Relaxed structures: SrSn0.25Ti0.75O3/YScO3 on SrTiO3(001)

Each layer is strained to the substrate's lattice, and an alloy is one ordered cell. In a superlattice, the layers' middles were held while the interfaces relaxed.

A superlattice of the two layers (O72Sc13Sn3Sr11Ti8Y13), relaxed in r2SCAN:
120
Lattice="5.524 0 0 0 5.524 0 0.0002 -0.0015 47.8343" pbc="T T T"
O 3.705 0.935 0.185
O 4.573 3.717 0.188
O 0.223 0.052 2.018
Sr 0.011 2.694 2.145
O 2.558 2.801 2.071
Sr 2.757 5.457 2.152
O 4.171 1.41 3.92
O 4.125 4.176 3.917
Ti 2.746 2.702 3.989
Ti 0.017 5.467 3.992
O 1.425 1.336 4.096
O 1.332 4.106 4.091
O 5.451 0.009 5.924
Sr 5.508 2.739 5.936
Sr 2.774 5.498 5.937
O 2.816 2.773 5.977
Sn 0 -0.001 7.966
O 3.862 1.168 7.967
O 1.169 1.661 7.964
Ti 2.762 2.761 7.966
O 4.355 3.862 7.968
O 1.662 4.355 7.964
O 0.002 -0.001 10.011
Sr 0 2.761 10.015
O 2.76 2.761 9.973
Sr 2.762 5.523 10.015
Ti 0 -0.001 11.949
O 4.232 1.471 11.947
Ti 2.762 2.761 11.949
O 4.053 4.231 11.947
O 1.472 1.291 11.951
O 1.292 4.052 11.95
Sr 2.762 -0.001 13.882
Sr 0 2.761 13.882
O 2.764 2.761 13.925
O 5.522 5.523 13.887
O 1.645 4.332 15.848
O 1.188 1.631 15.863
Ti 2.727 2.761 15.932
Sn 0.002 5.51 15.947
O 3.896 1.198 16.014
O 4.325 3.88 15.99
Sr 5.513 2.703 17.927
Sr 2.736 5.488 17.946
O 2.562 2.796 17.953
O 0.202 5.503 17.994
O 4.008 1.223 19.686
O 4.313 3.974 19.709
Ti 2.815 2.879 19.938
Ti 5.438 0.09 19.966
O 1.267 1.461 20.163
O 1.613 4.334 20.246
Y 2.672 0.321 21.845
O 3.163 2.562 21.783
O 4.967 5.473 21.825
Sr 0.057 2.961 21.863
O 1.242 1.573 23.383
O 1.822 4.503 23.378
Sc 2.759 2.767 23.909
Sc 0.106 5.504 23.915
O 3.964 1.131 24.387
O 4.487 3.855 24.402
Y 2.919 5.237 25.81
O 0.75 0.293 25.899
Y 5.425 2.451 25.877
O 2.067 3.076 25.873
O 3.872 1.104 27.285
O 4.433 3.866 27.299
Sc 0.012 0.001 27.878
Sc 2.77 2.773 27.873
O 1.099 1.675 28.433
O 1.663 4.423 28.461
Y 2.656 0.307 29.881
O 3.479 2.46 29.872
Y 0.115 3.071 29.879
O 4.811 5.225 29.875
O 1.084 1.678 31.33
O 1.678 4.44 31.33
Sc 0 -0.001 31.879
Sc 2.762 2.761 31.879
O 3.846 1.081 32.428
O 4.44 3.843 32.428
O 0.71 0.298 33.873
Y 5.421 2.452 33.873
O 2.052 3.06 33.873
Y 2.865 5.214 33.873
O 3.846 1.081 35.319
O 4.44 3.843 35.319
Sc 0 -0.001 35.868
Sc 2.762 2.761 35.868
O 1.084 1.678 36.416
O 1.678 4.44 36.416
Y 2.659 0.307 37.862
O 3.472 2.461 37.862
Y 0.103 3.069 37.862
O 4.814 5.223 37.862
O 1.085 1.676 39.298
O 1.673 4.438 39.297
Sc 0.003 0.001 39.845
Sc 2.755 2.762 39.849
O 3.85 1.087 40.393
O 4.432 3.851 40.398
O 0.725 0.306 41.831
Y 5.403 2.454 41.837
O 2.035 3.067 41.833
Y 2.88 5.214 41.839
O 3.861 1.094 43.266
O 4.43 3.853 43.279
Sc 2.738 2.76 43.818
Sc 0.026 5.519 43.8
O 1.082 1.668 44.406
O 1.678 4.438 44.394
O 3.42 2.485 45.781
Y 0.062 3.055 45.848
O 4.849 5.255 45.78
Y 2.661 0.321 45.851
O 1.078 1.612 47.33
O 1.613 4.403 47.321
Sc 2.831 2.769 47.805
Sn 5.451 5.519 47.785
